Relaxed surfaces of KNi4Ge4Sc16Te16 (P-6m2)

Miller indices refer to the conventional cell with roughly a = 8.1 Å, c = 18.7 Å. A slab's termination, or an adsorbate's site, needn't be the most stable one. Unless it was free, the lattice is the bulk crystal's, which may come from another functional.

A (0001) slab (8 Ge, 2 K, 8 Ni, 32 Sc and 32 Te atoms), relaxed in r2SCAN+rVV10:
82
Lattice="8.1382 0 0 0 14.0958 0 0 0 34.4071" pbc="T T F"
K 0 0.009 7.902
Te 0 4.693 10.231
Te 4.069 4.701 10.23
Te 2.034 8.218 10.225
Te 6.104 8.218 10.225
Te 4.069 11.751 10.226
Te 2.066 1.195 10.262
Te 6.072 1.195 10.262
Te 0 11.709 10.256
Sc 0 2.377 11.844
Sc 2.037 5.877 11.809
Sc 6.102 5.877 11.809
Sc 0 9.342 11.83
Sc 4.069 9.384 11.806
Sc 2.05 12.909 11.842
Sc 6.088 12.909 11.842
Sc 4.069 2.406 11.867
Te 0 0 13.694
Te 4.069 0.006 13.7
Te 2.03 3.531 13.714
Te 6.108 3.531 13.714
Te 0 7.037 13.712
Te 4.069 7.047 13.705
Te 2.034 10.567 13.699
Te 6.104 10.567 13.699
Sc 2.034 1.168 15.606
Sc 6.104 1.168 15.606
Sc 0 4.696 15.612
Sc 4.069 4.702 15.609
Sc 2.037 8.227 15.605
Sc 6.101 8.227 15.605
Sc 0 11.746 15.602
Sc 4.069 11.748 15.604
Ni 0 0 17.201
Ni 4.069 0 17.226
Ge 0 2.349 17.206
Ge 4.069 2.349 17.205
Ni 2.034 3.524 17.187
Ni 6.104 3.524 17.187
Ge 2.035 5.873 17.212
Ge 6.104 5.873 17.212
Ni 0 7.047 17.182
Ni 4.069 7.048 17.206
Ge 0 9.397 17.202
Ge 4.069 9.397 17.201
Ni 2.035 10.572 17.221
Ni 6.103 10.572 17.221
Ge 2.034 12.921 17.195
Ge 6.104 12.921 17.195
Sc 2.032 1.179 18.802
Sc 6.106 1.179 18.802
Sc 0 4.7 18.803
Sc 4.069 4.699 18.805
Sc 2.035 8.216 18.801
Sc 6.103 8.216 18.801
Sc 0 11.75 18.798
Sc 4.069 11.744 18.795
Te 0 0 20.702
Te 2.035 3.519 20.708
Te 6.103 3.519 20.708
Te 4.069 7.048 20.713
Te 0 7.054 20.707
Te 2.039 10.579 20.693
Te 6.099 10.579 20.693
Te 4.069 14.085 20.696
Sc 0 9.454 22.54
Sc 0 2.336 22.601
Sc 4.069 2.294 22.577
Sc 2.019 5.861 22.565
Sc 6.119 5.861 22.565
Sc 4.069 9.425 22.563
Sc 2.033 12.925 22.598
Sc 6.106 12.925 22.598
Te 2.003 8.243 24.145
Te 6.135 8.243 24.145
Te 2.035 1.171 24.183
Te 6.103 1.171 24.183
Te 0 4.703 24.182
Te 4.069 4.661 24.151
Te 0 11.749 24.177
Te 4.069 11.741 24.176
K 4.069 7.057 26.505

A (10-10) slab (8 Ge, 2 K, 8 Ni, 32 Sc and 32 Te atoms), relaxed in r2SCAN+rVV10 with the first 47 atoms held:
82
Lattice="8.1382 0 0 0 18.8471 0 0 0 32.0377" pbc="T T F"
Ge 0 0 12.479
Ge 4.069 0 12.479
Sc 0 5.334 12.479
Sc 4.069 5.379 12.464
Sc 0 13.513 12.479
Sc 4.069 13.468 12.464
Te 2.006 6.95 13.637
Te 6.132 6.95 13.637
Te 2.006 11.897 13.637
Te 6.132 11.897 13.637
Sc 2.038 1.596 13.655
Sc 6.1 1.596 13.655
Sc 2.038 17.251 13.655
Sc 6.1 17.251 13.655
Ni 0 0 14.829
Ni 4.069 0 14.828
Te 0 3.493 14.833
Te 4.069 3.507 14.828
K 4.069 9.424 14.828
Te 4.069 15.341 14.828
Te 0 15.354 14.833
Ge 2.035 0 16.002
Ge 6.103 0 16.002
Sc 2.022 5.379 16.01
Sc 6.116 5.379 16.01
Sc 2.022 13.468 16.01
Sc 6.116 13.468 16.01
Sc 0 1.592 17.177
Sc 4.069 1.596 17.173
Te 0 6.988 17.177
Te 4.069 6.95 17.21
Te 0 11.86 17.177
Te 4.069 11.897 17.21
Sc 0 17.256 17.177
Sc 4.069 17.251 17.173
Te 2.03 3.493 18.349
Te 6.108 3.493 18.349
Te 2.03 15.354 18.349
Te 6.108 15.354 18.349
Ni 2.034 0 18.352
Ni 6.104 0 18.352
Ge 0 0 19.527
Ge 4.069 0 19.527
Sc 4.069 5.334 19.527
Sc 0 5.379 19.512
Sc 0 13.468 19.512
Sc 4.069 13.513 19.527
Ni 0 0 8.219
Ni 4.069 0 8.219
Ge 2.034 0 9.076
Ge 6.104 0 9.076
Sc 0 1.625 10.258
Sc 4.069 1.624 10.257
Sc 0 17.222 10.258
Sc 4.069 17.223 10.257
Te 2.038 3.733 11.074
Te 6.1 3.733 11.074
Te 2.038 15.115 11.074
Te 6.1 15.115 11.074
Ni 2.035 0 11.378
Ni 6.104 0 11.378
Sc 2.032 1.708 20.505
Sc 6.106 1.708 20.505
Sc 2.032 17.139 20.505
Sc 6.106 17.139 20.505
Te 2.047 6.912 20.735
Te 6.091 6.912 20.735
Te 2.047 11.935 20.735
Te 6.091 11.935 20.735
Te 0 3.293 21.874
Te 4.069 3.287 21.86
Te 0 15.554 21.874
Te 4.069 15.561 21.86
K 0 9.424 22.829
Sc 2.039 5.261 23.058
Sc 6.099 5.261 23.058
Sc 2.039 13.587 23.058
Sc 6.099 13.587 23.058
Te 4.069 6.177 24.627
Te 0 6.297 24.58
Te 0 12.55 24.58
Te 4.069 12.67 24.627

A (21-32) slab (20 Ge, 5 K, 20 Ni, 80 Sc and 80 Te atoms), relaxed in r2SCAN+rVV10 with the first 105 atoms held:
205
Lattice="20.5291 0 0 6.4524 20.5422 0 0 0 30.8927" pbc="T T F"
Te 0.789 2.176 12.335
Te 4.011 12.441 12.34
K 8.651 6.955 12.667
Ni 18.916 6.955 12.667
Sc 21.189 8.66 12.67
Ni 22.142 17.226 12.667
Sc 24.413 18.927 12.675
Te 7.994 13.587 12.825
Te 4.802 3.328 12.859
Te 11.74 8.437 12.907
Sc 14.019 10.105 12.925
Te 14.944 18.67 12.942
Sc 17.204 20.399 12.924
Te 13.288 1.467 13.003
Te 16.518 11.744 12.998
Sc 15.838 3.088 13.09
Ge 18.109 4.79 13.095
Sc 19.068 13.356 13.089
Ge 21.336 15.062 13.094
Sc 4.938 9.743 13.287
Sc 8.123 20.017 13.264
Te 22.123 5.944 13.614
Te 25.362 16.215 13.621
Ni 16.496 0.461 13.949
Ni 19.723 10.732 13.949
Sc 18.768 2.168 13.959
Sc 21.99 12.438 13.955
Te 8.812 17.417 14.125
Te 9.275 1.923 14.184
Sc 11.553 3.61 14.197
Te 5.563 7.108 14.16
Te 12.535 12.161 14.171
Sc 14.789 13.898 14.181
Te 14.084 5.249 14.277
Te 17.323 15.512 14.277
Sc 16.643 6.859 14.37
Ge 18.916 8.567 14.376
Sc 19.872 17.134 14.366
Ge 22.142 18.838 14.376
Sc 2.524 3.243 14.544
Sc 5.74 13.497 14.56
Te 22.931 9.729 14.898
Te 26.154 19.995 14.904
Ni 17.303 4.237 15.231
Sc 19.573 5.938 15.238
K 10.265 14.509 15.231
Ni 20.529 14.508 15.23
Sc 22.802 16.214 15.234
Te 3.155 0.599 15.389
Te 6.415 10.882 15.422
Te 10.104 5.681 15.506
Sc 12.365 7.411 15.487
Te 13.353 15.99 15.47
Sc 15.632 17.659 15.489
Te 14.901 9.02 15.567
Te 18.131 19.297 15.561
Sc 14.229 0.367 15.652
Ge 16.497 2.073 15.658
Sc 17.451 10.642 15.654
Ge 19.722 12.344 15.658
Sc 3.284 7.029 15.827
Sc 6.551 17.297 15.85
Te 20.522 3.226 16.185
Te 23.736 13.498 16.177
Ni 18.109 8.014 16.513
Sc 20.381 9.722 16.522
Ni 21.336 18.286 16.512
Sc 23.603 19.991 16.518
Sc 9.95 0.91 16.745
Te 3.972 4.428 16.688
Te 10.888 9.477 16.748
Te 7.176 14.661 16.724
Te 14.148 19.715 16.734
Te 12.483 2.524 16.84
Sc 13.166 11.164 16.761
Te 15.697 12.802 16.84
Sc 15.033 4.146 16.929
Ge 17.303 5.849 16.939
Sc 18.256 14.412 16.933
Ge 20.529 16.121 16.94
Sc 0.9 0.508 17.124
Sc 4.137 10.796 17.108
Te 21.314 7.006 17.467
Te 24.544 17.283 17.461
K 5.425 1.52 17.794
Ni 15.69 1.52 17.794
Sc 17.963 3.226 17.797
Ni 18.916 11.791 17.794
Sc 21.186 13.492 17.802
Te 8.514 3.002 18.034
Te 4.768 8.152 17.952
Te 8.028 18.435 17.986
Sc 10.793 4.67 18.052
Te 13.292 6.309 18.125
Te 11.717 13.235 18.069
Sc 13.978 14.964 18.051
Te 16.514 16.574 18.13
Sc 15.842 7.921 18.216
Ge 18.11 9.627 18.221
Sc 19.064 18.196 18.217
Ge 21.336 19.897 18.222
Sc 1.712 4.309 18.413
Sc 4.897 14.582 18.391
Te 18.896 0.509 18.74
Te 22.135 10.78 18.748
Te 12.434 3.521 7.365
Te 15.667 13.78 7.369
Te 16.79 6.784 7.755
Te 20.008 17.056 7.756
Ge 21.327 10.034 8.025
Ge 24.561 20.286 8.026
Sc 14.262 5.398 8.061
Sc 17.478 15.66 8.063
Sc 19.041 8.648 8.228
Sc 22.274 18.909 8.233
Ni 19.168 5.919 8.926
Ni 22.416 16.188 8.929
Te 12.684 7.435 8.974
Te 15.901 17.707 8.968
Te 14.075 0.427 9.06
Te 17.311 10.708 9.068
Ge 18.893 3.58 9.232
Sc 21.96 7.649 9.162
Ge 22.116 13.855 9.234
Sc 25.178 17.879 9.152
Sc 16.704 1.831 9.256
Sc 15.099 8.911 9.264
Sc 19.926 12.122 9.253
Sc 18.33 19.148 9.255
Te 2.579 4.922 9.624
Te 5.799 15.144 9.643
Sc 12.389 2.623 10.016
Sc 15.59 12.903 10.044
Sc 19.495 1.045 10.125
Sc 22.71 11.317 10.133
Te 10.238 0.764 10.192
Ni 20.467 9.658 10.241
Te 13.476 11.023 10.223
Ni 23.707 19.922 10.245
Te 14.914 4.099 10.456
Te 18.143 14.376 10.46
Sc 17.397 5.694 10.572
Ge 19.727 7.453 10.6
Sc 20.622 15.976 10.571
Ge 22.951 17.725 10.604
Sc 3.125 2.396 10.885
Sc 6.385 12.574 10.885
Te 6.506 18.912 11.044
Te 10.085 20.282 11.044
Te 3.297 8.656 11.054
Sc 20.419 4.819 11.174
Te 6.95 9.936 11.198
Sc 23.647 15.082 11.178
Ni 18.138 3.131 11.454
Te 10.934 4.577 11.54
Ni 21.352 13.405 11.451
K 6.926 0.814 11.619
Sc 13.162 6.33 11.632
Te 14.153 14.87 11.557
Sc 16.369 16.585 11.623
Te 15.729 7.913 11.788
Sc 18.254 9.602 11.83
Te 18.938 18.199 11.795
Sc 21.481 19.874 11.828
Ge 17.293 1.014 11.873
Ge 20.518 11.285 11.872
Sc 3.882 6 12.072
Sc 7.124 16.256 12.064
Ni 19.652 15.358 18.922
Sc 18.863 6.998 18.975
Sc 21.983 17.279 18.982
Ni 16.813 4.986 19.059
Sc 11.81 8.394 19.108
Sc 15.117 18.664 19.177
Sc 13.521 1.345 19.308
Sc 16.658 11.551 19.298
Te 5.585 11.996 19.328
Te 2.15 1.684 19.462
Ge 15.644 2.993 19.61
Te 14.167 10.005 19.565
Ge 18.784 13.299 19.612
Sc 26.209 18.457 19.628
Sc 23.009 8.189 19.805
Te 9.843 6.658 19.908
Te 22.792 14.569 19.885
Te 13.151 16.947 19.901
Te 17.624 20.153 19.862
Te 19.356 4.332 20.052
Sc 19.642 10.765 20.16
Ni 20.317 19.209 20.177
Sc 16.505 0.134 20.336
Ni 17.782 8.874 20.324
K 6.856 8.723 20.608
Te 2.965 5.519 20.688
Te 5.988 15.922 20.762
Sc 20.334 1.779 21.119
Sc 23.886 12.039 21.064
Te 19.974 8.145 21.527
Te 22.024 18.184 21.745
Sc 21.026 5.453 21.966
Te 3.552 9.44 22.028
Sc 23.975 15.928 21.98
Te 25.476 19.949 22.071
Te 21.049 3.148 23.404
Te 24.094 13.598 23.373

A (10-10) slab (8 Ge, 2 K, 8 Ni, 32 Sc and 32 Te atoms), relaxed in r2SCAN+rVV10 with the first 49 atoms held:
82
Lattice="8.1382 0 0 0 18.8471 0 0 0 32.0051" pbc="T T F"
Sc 0 1.592 12.479
Sc 4.069 1.596 12.475
Te 0 6.988 12.479
Te 4.069 6.95 12.511
Te 0 11.86 12.479
Te 4.069 11.897 12.511
Sc 0 17.256 12.479
Sc 4.069 17.251 12.475
Ni 2.034 0 13.653
Ni 6.104 0 13.653
Te 2.03 3.493 13.651
Te 6.108 3.493 13.651
Te 2.03 15.354 13.651
Te 6.108 15.354 13.651
Ge 0 0 14.828
Ge 4.069 0 14.828
Sc 4.069 5.334 14.828
Sc 0 5.379 14.813
Sc 0 13.468 14.813
Sc 4.069 13.513 14.828
Sc 2.031 1.596 16.005
Sc 6.107 1.596 16.005
Te 2.063 6.95 15.986
Te 6.075 6.95 15.986
Te 2.063 11.897 15.986
Te 6.075 11.897 15.986
Sc 2.031 17.251 16.005
Sc 6.107 17.251 16.005
Ni 0 0 17.177
Ni 4.069 0 17.178
Te 0 3.507 17.177
Te 4.069 3.493 17.182
K 0 9.424 17.177
Te 0 15.341 17.177
Te 4.069 15.354 17.182
Ge 2.034 0 18.352
Ge 6.104 0 18.352
Sc 2.047 5.379 18.359
Sc 6.091 5.379 18.359
Sc 2.047 13.468 18.359
Sc 6.091 13.468 18.359
Sc 0 1.596 19.523
Sc 4.069 1.592 19.527
Te 4.069 6.988 19.527
Te 4.069 11.86 19.527
Sc 0 17.251 19.523
Sc 4.069 17.256 19.527
Te 0 6.95 19.559
Te 0 11.897 19.559
Ge 0 0 7.929
Ge 4.069 0 7.928
Sc 2.035 1.576 9.05
Sc 6.104 1.576 9.05
Sc 2.035 17.271 9.05
Sc 6.104 17.271 9.05
Te 0 3.65 9.998
Te 4.069 3.65 10
Te 0 15.197 9.998
Te 4.069 15.197 10
Ni 0 0 10.268
Ni 4.069 0 10.266
Ge 2.035 0 11.372
Ge 6.103 0 11.372
Sc 2.035 5.228 11.467
Sc 6.104 5.228 11.467
Sc 2.035 13.619 11.467
Sc 6.104 13.619 11.467
Ni 2.58 0 20.62
Ni 5.558 0 20.62
Te 2.008 3.337 20.766
Te 6.13 3.337 20.766
Te 2.008 15.51 20.766
Te 6.13 15.51 20.766
Sc 4.069 5.32 21.861
Sc 0 5.356 21.899
Sc 0 13.491 21.899
Sc 4.069 13.527 21.861
K 4.069 9.424 22.822
Te 2.055 6.43 23.367
Te 6.083 6.43 23.367
Te 2.055 12.418 23.367
Te 6.083 12.418 23.367

A (10-10) slab (12 Ge, 3 K, 12 Ni, 48 Sc and 48 Te atoms), relaxed in r2SCAN+rVV10 with the first 49 atoms held:
123
Lattice="8.1382 0 0 0 18.8471 0 0 0 39.0531" pbc="T T F"
Sc 2.031 1.596 16.005
Sc 6.107 1.596 16.005
Te 2.063 6.95 15.986
Te 6.075 6.95 15.986
Te 2.063 11.897 15.986
Te 6.075 11.897 15.986
Sc 2.031 17.251 16.005
Sc 6.107 17.251 16.005
Ni 0 0 17.177
Ni 4.069 0 17.178
Te 0 3.507 17.177
Te 4.069 3.493 17.182
K 0 9.424 17.177
Te 0 15.341 17.177
Te 4.069 15.354 17.182
Ge 2.034 0 18.352
Ge 6.104 0 18.352
Sc 2.047 5.379 18.359
Sc 6.091 5.379 18.359
Sc 2.047 13.468 18.359
Sc 6.091 13.468 18.359
Sc 0 1.596 19.523
Sc 4.069 1.592 19.527
Te 4.069 6.988 19.527
Te 4.069 11.86 19.527
Sc 0 17.251 19.523
Sc 4.069 17.256 19.527
Te 0 6.95 19.559
Te 0 11.897 19.559
Ni 2.035 0 20.701
Ni 6.103 0 20.701
Te 2.039 3.493 20.699
Te 6.099 3.493 20.699
Te 2.039 15.354 20.699
Te 6.099 15.354 20.699
Ge 0 0 21.876
Ge 4.069 0 21.876
Sc 0 5.334 21.876
Sc 4.069 5.379 21.861
Sc 0 13.513 21.876
Sc 4.069 13.468 21.861
Te 2.006 6.95 23.034
Te 6.132 6.95 23.034
Te 2.006 11.897 23.034
Te 6.132 11.897 23.034
Sc 2.038 1.596 23.052
Sc 6.1 1.596 23.052
Sc 2.038 17.251 23.052
Sc 6.1 17.251 23.052
Ge 0 0 7.939
Ge 4.069 0 7.937
Sc 2.035 1.555 9.05
Sc 6.103 1.555 9.05
Sc 2.035 17.292 9.05
Sc 6.103 17.292 9.05
Te 0 3.587 9.956
Te 4.069 3.584 9.958
Te 0 15.26 9.956
Te 4.069 15.263 9.958
Ni 0 0 10.288
Ni 4.069 0 10.287
Ge 2.035 0 11.416
Ge 6.103 0 11.416
Sc 2.034 5.1 11.434
Sc 6.104 5.1 11.434
Sc 2.034 13.747 11.434
Sc 6.104 13.747 11.434
Te 0 6.874 12.321
Te 4.069 6.871 12.317
Te 0 11.974 12.321
Te 4.069 11.976 12.317
Sc 0 1.614 12.45
Sc 4.069 1.614 12.454
Sc 0 17.233 12.45
Sc 4.069 17.233 12.454
Ni 2.035 0 13.729
Ni 6.103 0 13.729
Te 2.03 3.462 13.703
Te 6.108 3.462 13.703
Te 2.03 15.385 13.703
Te 6.108 15.385 13.703
Ge 0 0 14.837
Ge 4.069 0 14.84
Sc 0 5.403 14.804
Sc 4.069 5.38 14.784
Sc 0 13.444 14.804
Sc 4.069 13.468 14.784
Ni 0 0 24.189
Ni 4.069 0 24.201
Te 4.069 3.542 24.203
Te 0 3.563 24.167
Te 0 15.284 24.167
Te 4.069 15.305 24.203
K 4.069 9.424 24.303
Ge 2.054 0 25.399
Ge 6.084 0 25.399
Sc 2.029 5.363 25.488
Sc 6.11 5.363 25.488
Sc 2.029 13.484 25.488
Sc 6.11 13.484 25.488
Sc 0 1.712 26.428
Sc 4.069 1.684 26.427
Sc 0 17.135 26.428
Sc 4.069 17.163 26.427
Te 0 6.938 26.668
Te 4.069 6.934 26.684
Te 0 11.909 26.668
Te 4.069 11.913 26.684
Ni 1.277 0 27.602
Ni 6.861 0 27.602
Te 2.064 3.315 27.815
Te 6.074 3.315 27.815
Te 2.064 15.533 27.815
Te 6.074 15.533 27.815
Sc 0 5.261 28.979
Sc 4.069 5.311 29.001
Sc 4.069 13.536 29.001
Sc 0 13.586 28.979
K 0 9.424 29.924
Te 2.015 6.369 30.481
Te 6.123 6.369 30.481
Te 2.015 12.478 30.481
Te 6.123 12.478 30.481

A (21-31) slab (16 Ge, 4 K, 16 Ni, 64 Sc and 64 Te atoms), relaxed in r2SCAN+rVV10 with the first 70 atoms held:
164
Lattice="20.5291 0 0 -8.0655 19.9641 0 0 0 27.9924" pbc="T T F"
Ni 17.303 6.99 11.736
Ni 13.27 16.972 11.735
Ge 18.109 4.828 12.175
Te -0.007 8.291 12.227
Ge 14.077 14.81 12.176
Te -4.051 18.265 12.221
Te 6.381 1.737 12.299
Te 2.337 11.761 12.263
Sc 17.455 2.075 12.392
Sc 13.417 12.058 12.395
Te 12.483 9.188 12.571
Te 8.449 19.177 12.565
Sc 7.566 16.327 12.748
Sc -0.152 3.256 12.838
Sc 11.553 6.337 12.753
Sc -4.182 13.242 12.841
Sc 2.524 6.81 12.931
Sc -1.514 16.81 12.915
Te 10.922 3.572 12.992
Te 6.878 13.595 12.955
Ni 19.722 0.504 13.055
K 5.425 10.486 13.055
Ni 15.69 10.485 13.055
Te 2.398 1.804 13.543
Ge 16.497 8.323 13.494
Te -1.633 11.779 13.548
Ge 12.464 18.305 13.494
Te 4.802 5.258 13.593
Te 0.746 15.207 13.563
Sc 15.838 5.571 13.707
Sc 11.806 15.548 13.711
Te 14.905 2.7 13.881
Te 10.857 12.68 13.883
Sc 5.912 19.811 14.047
Sc 9.95 9.81 14.063
Sc 4.897 0.32 14.241
Sc -1.761 6.754 14.154
Sc -5.792 16.731 14.158
Te 9.275 7.064 14.275
Sc 0.9 10.327 14.258
Te 5.287 17.042 14.256
Ni 18.11 3.998 14.373
Ni 14.077 13.981 14.374
Ge 18.916 1.836 14.813
Ge 14.883 11.819 14.813
Te 0.789 5.291 14.859
Te 3.155 8.727 14.937
Te -3.233 15.281 14.864
Te -0.889 18.751 14.901
Sc 14.229 9.066 15.03
Sc 10.191 19.049 15.032
Te 13.288 6.203 15.203
Te 9.257 16.179 15.208
Sc 12.406 3.353 15.385
Sc 8.327 13.327 15.39
Sc 0.657 0.268 15.479
Sc -3.378 10.247 15.476
Te 11.717 0.621 15.593
Sc 3.325 3.837 15.552
Te 7.696 10.562 15.629
Sc -0.703 13.8 15.569
Ni 16.496 7.494 15.692
K 2.199 17.476 15.692
Ni 12.464 17.476 15.693
Ge 17.303 5.332 16.132
Ge 13.27 15.313 16.132
Te 5.586 2.234 16.201
Te -0.828 8.794 16.18
Te 1.576 12.248 16.231
Te -4.859 18.77 16.186
Ge -5.505 13.995 8.15
Ni -6.426 16.107 8.187
Te 13.292 8.665 8.427
Te 9.564 18.8 8.44
Te 8.219 13.467 8.555
Te 11.962 3.335 8.71
Sc 14.184 11.499 8.741
Sc 18.208 1.717 8.826
Sc 8.548 16.109 9.028
Sc 12.35 6.017 9.103
Sc 0.745 2.489 9.234
Sc -3.36 12.669 9.199
Ni 12.039 19.811 9.215
Ni 16.433 9.805 9.29
Te 3.397 1.387 9.429
Ge 17.402 7.674 9.429
Te -0.701 11.347 9.429
Ge 13.298 17.825 9.475
Te 15.634 2.289 9.788
Te 11.635 12.147 9.848
Sc 12.736 14.891 9.766
Sc 16.725 5.046 9.921
Sc 11.007 9.366 10.225
Sc -5.024 16.114 10.211
Te 6.158 16.746 10.193
Sc 7.104 19.419 10.16
Ni 19.069 3.608 10.293
Sc -1.012 6.223 10.324
Te 10.005 6.698 10.311
Sc 1.535 9.839 10.502
Ni 14.909 13.431 10.499
Te -0.402 18.133 10.506
Sc -2.526 19.806 10.517
Te 3.657 8.146 10.627
K 9.523 1.25 10.668
Te 1.569 4.771 10.804
Ge 15.71 11.277 10.944
Te -2.377 14.794 10.856
Ge 19.72 1.343 10.963
Sc 15.068 8.5 10.987
Sc 10.998 18.497 11.133
Sc 9.07 12.88 11.183
Sc 13.132 2.905 11.258
Te 14.106 5.7 11.278
Te 10.143 15.663 11.282
Sc -2.512 9.685 11.366
Sc -6.584 19.705 11.362
Te 12.69 0.096 11.468
Te 8.565 10.097 11.493
Sc 3.936 3.22 11.709
Sc -0.11 13.184 11.696
Sc 16.614 2.56 16.198
Sc 12.611 12.434 16.23
Te 11.753 9.645 16.473
Te 7.748 19.669 16.481
Sc -0.896 3.882 16.673
Sc 10.692 6.905 16.716
Sc 6.599 16.86 16.735
K 7.174 5.389 16.754
Sc -5.01 13.83 16.821
Ni 19.371 1.028 16.938
Sc 1.607 7.442 17.116
Ni 15.005 11.022 17.053
Sc -2.381 17.42 17.101
Te 10.47 4.219 17.232
Te 6.435 14.186 17.239
Sc 15.057 6.063 17.383
Te -2.532 12.223 17.414
Sc 10.994 16.103 17.447
Te 1.377 2.186 17.499
Ge 15.661 8.755 17.522
Ge 11.637 18.725 17.534
Te -0.112 15.721 17.635
Sc 13.471 0.466 17.742
Te 3.84 5.729 17.655
Sc -2.528 7.279 17.83
Sc 9.455 10.469 17.78
Te 14.327 3.23 17.935
Sc -6.557 17.11 17.914
Te 10.318 13.265 18.061
Ni 12.817 14.099 18.072
Sc 4.119 1.002 18.295
Sc 0.105 11.025 18.304
Te 4.829 17.927 18.63
Te 9.007 7.945 18.714
Ge 14.091 12.34 18.663
Te -0.282 5.702 18.91
Te -4.17 15.768 18.938
Te -2.028 19.228 19.127
Sc 2.17 4.196 19.248
Te 1.908 9.167 19.192
Sc -1.783 14.199 19.224
Te 3.859 2.575 20.585
Te -0.166 12.554 20.611

A (21-30) slab (16 Ge, 4 K, 16 Ni, 64 Sc and 64 Te atoms), relaxed in r2SCAN+rVV10 with the first 68 atoms held:
164
Lattice="18.8471 0 0 0 21.5318 0 0 0 27.5468" pbc="T T F"
Ni 0 7.69 11.775
Te 3.507 7.69 11.775
K 9.424 7.69 11.775
Te 15.341 7.69 11.775
Ni 0 18.455 11.775
Te 3.493 18.452 11.771
Te 15.354 18.452 11.771
Ge 0 5.383 12.219
Sc 5.379 5.368 12.222
Sc 13.468 5.368 12.222
Ge 0 16.149 12.219
Sc 5.379 16.154 12.205
Sc 13.468 16.154 12.205
Te 6.95 13.82 12.639
Te 11.897 13.82 12.639
Sc 1.592 3.076 12.663
Te 6.988 3.076 12.663
Te 11.86 3.076 12.663
Sc 17.256 3.076 12.663
Sc 1.596 13.844 12.666
Sc 17.251 13.844 12.666
Ni 0 0.77 13.107
Te 3.493 0.774 13.106
Te 15.354 0.774 13.106
Ni 0 11.535 13.108
Te 3.493 11.533 13.112
Te 15.354 11.533 13.112
Ge 0 9.228 13.551
Sc 5.379 9.238 13.562
Sc 13.468 9.238 13.562
Ge 0 19.994 13.551
Sc 5.334 19.994 13.551
Sc 13.513 19.994 13.551
Sc 1.596 6.922 13.991
Te 6.95 6.91 14.026
Te 11.897 6.91 14.026
Sc 17.251 6.922 13.991
Sc 1.596 17.683 13.996
Te 6.95 17.719 13.989
Te 11.897 17.719 13.989
Sc 17.251 17.683 13.996
Ni 0 4.614 14.439
Te 3.493 4.611 14.435
Te 15.354 4.611 14.435
Ni 0 15.38 14.439
Te 3.507 15.38 14.439
K 9.424 15.38 14.439
Te 15.341 15.38 14.439
Ge 0 2.307 14.883
Sc 5.379 2.312 14.869
Sc 13.468 2.312 14.869
Ge 0 13.073 14.883
Sc 5.379 13.058 14.886
Sc 13.468 13.058 14.886
Sc 1.596 0.003 15.33
Sc 17.251 0.003 15.33
Sc 1.592 10.766 15.327
Te 6.988 10.766 15.327
Te 11.86 10.766 15.327
Sc 17.256 10.766 15.327
Te 6.95 21.51 15.302
Te 11.897 21.51 15.302
Ni 0 8.46 15.771
Te 3.493 8.464 15.77
Te 15.354 8.464 15.77
Ni 0 19.225 15.772
Te 3.493 19.223 15.776
Te 15.354 19.223 15.776
Ge 0 15.027 8.168
Ni 0 17.324 8.188
Te 3.601 0.035 8.971
Te 15.246 0.035 8.971
Sc 1.613 2.184 9.039
Sc 17.234 2.184 9.039
Te 3.588 10.774 8.952
Te 15.259 10.774 8.952
Sc 1.623 13.01 8.987
Sc 17.224 13.01 8.987
Ni 0 0.02 9.27
Ni 0 10.613 9.321
Ge 0 8.269 9.445
Ge 0 19.211 9.501
Te 6.51 16.984 9.693
Te 12.337 16.984 9.693
Te 6.627 6.254 9.752
Te 12.22 6.254 9.752
Sc 5.313 19.388 9.845
Sc 13.534 19.388 9.845
Sc 5.314 8.626 9.854
Sc 13.533 8.626 9.854
Sc 1.535 16.789 10.014
Sc 17.312 16.789 10.014
Sc 1.532 6.098 10.137
Sc 17.315 6.098 10.137
Ni 0 3.894 10.304
Te 3.514 3.877 10.356
Te 15.333 3.877 10.356
Te 3.547 14.616 10.376
Te 15.3 14.616 10.376
Ni 0 14.556 10.529
Sc 5.182 1.543 11.018
Sc 13.665 1.543 11.018
Ge 0 1.561 11.003
Ge 0 12.256 10.975
Sc 5.129 12.306 11.002
Sc 13.718 12.306 11.002
Sc 1.601 9.915 11.21
Sc 17.246 9.915 11.21
Sc 1.605 20.715 11.241
Sc 17.242 20.715 11.241
Te 7.019 10.198 11.324
Te 11.828 10.198 11.324
Te 7.01 20.921 11.346
Te 11.837 20.921 11.346
Ge 0 16.906 16.126
Ge 0 6.079 16.235
Sc 5.386 6.268 16.414
Sc 13.462 6.268 16.414
Sc 5.382 17.039 16.403
Sc 13.465 17.039 16.403
Sc 1.671 3.847 16.525
Sc 17.177 3.847 16.525
Te 6.961 3.885 16.699
Te 11.886 3.885 16.699
Sc 1.616 14.605 16.659
Te 6.942 14.635 16.735
Te 11.905 14.635 16.735
Sc 17.231 14.605 16.659
Ni 0 1.329 16.957
Te 3.368 1.497 17.086
Te 15.479 1.497 17.086
Ni 0 12.235 17.115
Te 3.42 12.249 17.056
Te 15.427 12.249 17.056
Ge 0 9.914 17.636
Sc 5.434 10.139 17.591
Sc 13.413 10.139 17.591
Sc 5.447 20.882 17.594
Sc 13.4 20.882 17.594
Sc 1.6 7.66 17.692
Sc 17.247 7.66 17.692
Ge 0 20.634 17.665
K 9.424 1.14 17.841
Sc 1.569 18.352 17.777
Sc 17.278 18.352 17.777
Ni 0 15.964 18.221
Te 6.648 7.782 18.335
Te 12.199 7.782 18.335
K 9.424 10.193 18.302
Te 6.662 18.556 18.307
Te 12.185 18.556 18.307
Te 3.284 5.357 18.52
Te 15.564 5.357 18.52
Sc 5.089 3.091 18.569
Sc 13.758 3.091 18.569
Sc 5.089 13.832 18.597
Sc 13.758 13.832 18.597
Te 3.36 16.134 18.581
Te 15.488 16.134 18.581
Ge 0 13.764 18.802
Te 6.316 0.963 19.742
Te 12.531 0.963 19.742
Te 6.333 11.691 19.743
Te 12.514 11.691 19.743
